Relaxed point defects in ZnIn2SnSb4 (I-42m)

Each is one defect in a periodic cell, named by the atoms that it adds and removes. Nearby atoms may have rearranged, and its site needn't be the most stable one. Unless it was free, the lattice is the bulk crystal's, which may come from another functional.

C in place of one In atom (CIn11Sb24Sn6Zn6, charge -1), loosely relaxed in r2SCAN:
48
Lattice="3.215 -9.645 -6.4595 3.215 9.645 -6.4595 9.645 -3.215 6.4595" pbc="T T T"
In 6.432 -3.21 -9.678
Sb 5.031 1.994 -8.267
Sb 4.753 -4.768 -7.997
Sb 8.118 -1.658 -8
Sn 6.384 0.082 -6.55
Zn 9.532 3.121 -6.617
Zn 3.282 3.207 -6.593
Sn 6.365 6.318 -6.598
Zn 9.653 -3.211 -6.473
Sn 6.374 -6.477 -6.395
Zn 3.204 -3.317 -6.389
Zn 3.224 -9.506 -6.31
Sb 8.13 -4.766 -4.922
Sb 14.54 -4.734 -4.883
Sb 4.724 -1.674 -4.941
Sb 11.185 -1.695 -4.895
Sb 8.091 1.671 -4.92
Sb 4.707 4.721 -4.915
Sb 4.55 -7.778 -4.577
In 6.381 -9.592 -3.27
C 3.196 -6.377 -3.253
In 6.313 -3.337 -3.307
In 9.692 -6.414 -3.223
In 12.954 -3.107 -3.188
In 9.567 -0.067 -3.245
In 3.171 -0.048 -3.231
In 6.395 3.19 -3.231
In 12.838 3.188 -3.232
Sb 4.612 -5.171 -1.857
Sb 11.351 -11.332 -1.551
Sb 7.864 -1.633 -1.579
Sb 11.273 1.497 -1.577
Sb 7.952 4.897 -1.57
Sb 8.05 -8.002 -1.53
Sb 11.402 -4.882 -1.518
Sb 1.442 -1.484 -1.486
Sb 4.864 1.492 -1.544
Sn 9.631 -3.24 -0.029
Zn 6.389 -0.058 -0.021
Sn 9.629 3.209 0
Sn 9.777 -9.631 0.135
Sb 7.899 -4.948 1.452
Sb 4.827 -1.595 1.487
Sb 11.379 -1.551 1.472
Sb 7.94 1.49 1.539
Sb 11.584 -8.098 1.896
In 6.43 -3.231 3.186
In 9.689 -0.025 3.186

C in place of one In atom (CIn11Sb24Sn6Zn6, atomic moments summing to 0.5 μB), loosely relaxed in r2SCAN:
48
Lattice="3.215 -9.645 -6.4595 3.215 9.645 -6.4595 9.645 -3.215 6.4595" pbc="T T T"
Zn 6.392 0.114 -12.781
In 6.443 -3.208 -9.673
Sb 5.034 1.992 -8.296
Sb 4.761 -4.762 -7.995
Sb 8.121 -1.664 -7.988
Sn 6.417 0.102 -6.554
Zn 9.567 3.116 -6.578
Zn 3.293 3.245 -6.587
Sn 6.376 6.329 -6.581
Zn 9.66 -3.215 -6.466
Sn 6.366 -6.441 -6.358
Zn 3.247 -3.316 -6.367
Sn 12.992 -0.016 -6.33
Sb 8.145 -4.759 -4.899
Sb 14.532 -4.757 -4.879
Sb 11.182 -1.702 -4.885
Sb 4.738 -1.635 -4.947
Sb 8.087 1.684 -4.891
Sb 4.718 4.726 -4.906
Sb 4.511 -7.806 -4.567
In 6.336 -3.299 -3.307
In 6.392 -9.585 -3.214
C 3.224 -6.391 -3.242
In 9.715 -6.405 -3.207
In 12.95 -3.132 -3.194
In 9.572 -0.065 -3.235
In 3.177 -0.017 -3.228
In 6.38 3.196 -3.198
In 12.864 3.183 -3.204
Sb 4.635 -5.173 -1.861
Sb 11.354 -11.336 -1.566
Sb 7.87 -1.622 -1.556
Sb 11.271 1.502 -1.573
Sb 7.953 4.896 -1.56
Sb 8.072 -7.997 -1.511
Sb 11.413 -4.891 -1.485
Sb 1.464 -1.473 -1.484
Sb 4.835 1.505 -1.498
Sn 9.641 -3.233 -0.01
Zn 6.393 -0.043 0.002
Sn 9.623 3.203 0.004
Sb 7.926 -4.954 1.477
Sb 4.821 -1.58 1.505
Sb 11.394 -1.533 1.467
Sb 7.946 1.494 1.554
Sb 11.602 -8.159 1.898
In 6.425 -3.234 3.193
In 9.703 -0.015 3.189

C in place of one In atom (CIn11Sb24Sn6Zn6, charge +1), relaxed in HSE06:
48
Lattice="3.215 -9.645 -6.4595 3.215 9.645 -6.4595 9.645 -3.215 6.4595" pbc="T T T"
In 6.447 -3.206 -9.684
In 9.629 0.055 -9.621
Sb 5.045 1.982 -8.34
Sb 4.774 -4.769 -8.019
Sb 8.114 -1.67 -7.994
Sn 6.468 0.122 -6.569
Zn 9.572 3.137 -6.555
Zn 3.304 3.299 -6.583
Sn 6.377 6.352 -6.571
Zn 9.67 -3.227 -6.47
Zn 3.296 -3.295 -6.375
Zn 16.01 -3.115 -6.354
Sn 6.349 -6.399 -6.344
Sn 12.987 -0.051 -6.347
Sb 4.76 -1.569 -4.963
Sb 8.14 -4.766 -4.888
Sb 14.526 -4.786 -4.892
Sb 11.188 -1.698 -4.884
Sb 8.073 1.687 -4.866
Sb 4.747 4.751 -4.899
Sb 4.484 -7.821 -4.558
In 6.351 -3.263 -3.339
C 3.231 -6.416 -3.237
In 9.725 -6.4 -3.204
In 12.948 -3.162 -3.235
In 9.577 -0.065 -3.24
In 3.177 0.024 -3.24
In 6.368 3.202 -3.177
In 12.877 3.168 -3.181
Sb 4.618 -5.158 -1.894
Sb 11.343 -11.32 -1.599
Sb 7.884 -1.631 -1.564
Sb 11.248 1.517 -1.581
Sb 7.97 4.878 -1.568
Sb 8.097 -7.991 -1.494
Sb 11.408 -4.88 -1.485
Sb 1.496 -1.478 -1.513
Sb 4.793 1.535 -1.475
Sn 9.649 -3.223 -0.013
Zn 6.403 -0.026 -0.003
Sn 9.621 3.204 -0.002
Sb 7.966 -4.948 1.493
Sb 4.818 -1.571 1.511
Sb 11.384 -1.521 1.456
Sb 7.958 1.518 1.552
Sb 11.62 -8.225 1.887
In 6.422 -3.239 3.19
In 9.701 0.001 3.173

C in place of one In atom (CIn11Sb24Sn6Zn6, atomic moments summing to 0.5 μB), relaxed in HSE06:
48
Lattice="3.215 -9.645 -6.4595 3.215 9.645 -6.4595 9.645 -3.215 6.4595" pbc="T T T"
Zn 6.401 0.107 -12.788
In 6.442 -3.208 -9.674
Sb 5.039 1.975 -8.297
Sb 4.775 -4.775 -8.003
Sb 8.106 -1.656 -7.992
Sn 6.422 0.104 -6.554
Zn 9.567 3.121 -6.575
Zn 3.291 3.249 -6.579
Sn 6.375 6.33 -6.572
Zn 9.664 -3.217 -6.467
Sn 6.359 -6.435 -6.354
Zn 3.251 -3.31 -6.371
Sn 12.985 -0.015 -6.335
Sb 8.132 -4.77 -4.895
Sb 14.525 -4.767 -4.877
Sb 11.195 -1.688 -4.879
Sb 4.751 -1.619 -4.943
Sb 8.075 1.672 -4.887
Sb 4.732 4.739 -4.897
Sb 4.524 -7.803 -4.562
In 6.333 -3.302 -3.31
In 6.391 -9.589 -3.214
C 3.218 -6.396 -3.239
In 9.712 -6.404 -3.209
In 12.951 -3.134 -3.203
In 9.578 -0.059 -3.234
In 3.178 -0.016 -3.227
In 6.381 3.193 -3.199
In 12.869 3.175 -3.203
Sb 4.613 -5.159 -1.864
Sb 11.341 -11.323 -1.564
Sb 7.888 -1.638 -1.569
Sb 11.258 1.519 -1.572
Sb 7.968 4.876 -1.566
Sb 8.08 -8.001 -1.52
Sb 11.399 -4.875 -1.494
Sb 1.485 -1.498 -1.498
Sb 4.817 1.524 -1.499
Sn 9.64 -3.233 -0.008
Zn 6.397 -0.042 -0.005
Sn 9.624 3.207 0.009
Sb 7.941 -4.946 1.491
Sb 4.816 -1.589 1.506
Sb 11.375 -1.544 1.479
Sb 7.958 1.509 1.557
Sb 11.588 -8.176 1.893
In 6.424 -3.233 3.197
In 9.697 -0.013 3.192

C in place of one In atom (CIn11Sb24Sn6Zn6, charge -1), loosely relaxed in HSE06:
48
Lattice="3.215 -9.645 -6.4595 3.215 9.645 -6.4595 9.645 -3.215 6.4595" pbc="T T T"
In 6.434 -3.21 -9.679
Sb 5.033 1.971 -8.264
Sb 4.769 -4.782 -8.004
Sb 8.098 -1.641 -8.005
Zn 9.538 3.125 -6.619
Zn 3.277 3.204 -6.586
Sn 6.366 6.321 -6.59
Zn 9.652 -3.21 -6.478
Sn 6.383 0.085 -6.545
Sn 6.372 -6.474 -6.39
Zn 3.204 -3.318 -6.39
Zn 3.234 -9.513 -6.311
Sb 8.118 -4.778 -4.919
Sb 14.528 -4.747 -4.879
Sb 4.736 -1.665 -4.938
Sb 11.198 -1.68 -4.892
Sb 8.08 1.662 -4.92
Sb 4.719 4.732 -4.91
Sb 4.568 -7.774 -4.573
In 6.38 -9.593 -3.271
In 6.311 -3.343 -3.305
C 3.192 -6.384 -3.249
In 9.691 -6.412 -3.226
In 12.952 -3.109 -3.191
In 9.573 -0.059 -3.247
In 3.176 -0.045 -3.234
In 6.395 3.189 -3.235
In 12.847 3.182 -3.235
Sb 4.592 -5.158 -1.856
Sb 7.885 -1.645 -1.592
Sb 11.262 1.514 -1.578
Sb 7.965 4.88 -1.578
Sb 11.339 -11.32 -1.545
Sb 8.06 -8.01 -1.545
Sb 11.385 -4.868 -1.525
Sb 1.464 -1.505 -1.501
Sb 4.847 1.512 -1.546
Sn 9.627 -3.241 -0.024
Zn 6.396 -0.054 -0.026
Sn 9.629 3.213 0.002
Sn 9.768 -9.624 0.127
Sb 7.913 -4.939 1.47
Sb 4.82 -1.603 1.488
Sb 11.356 -1.564 1.484
Sb 7.957 1.508 1.545
Sb 11.565 -8.121 1.89
In 6.429 -3.225 3.191
In 9.684 -0.023 3.193
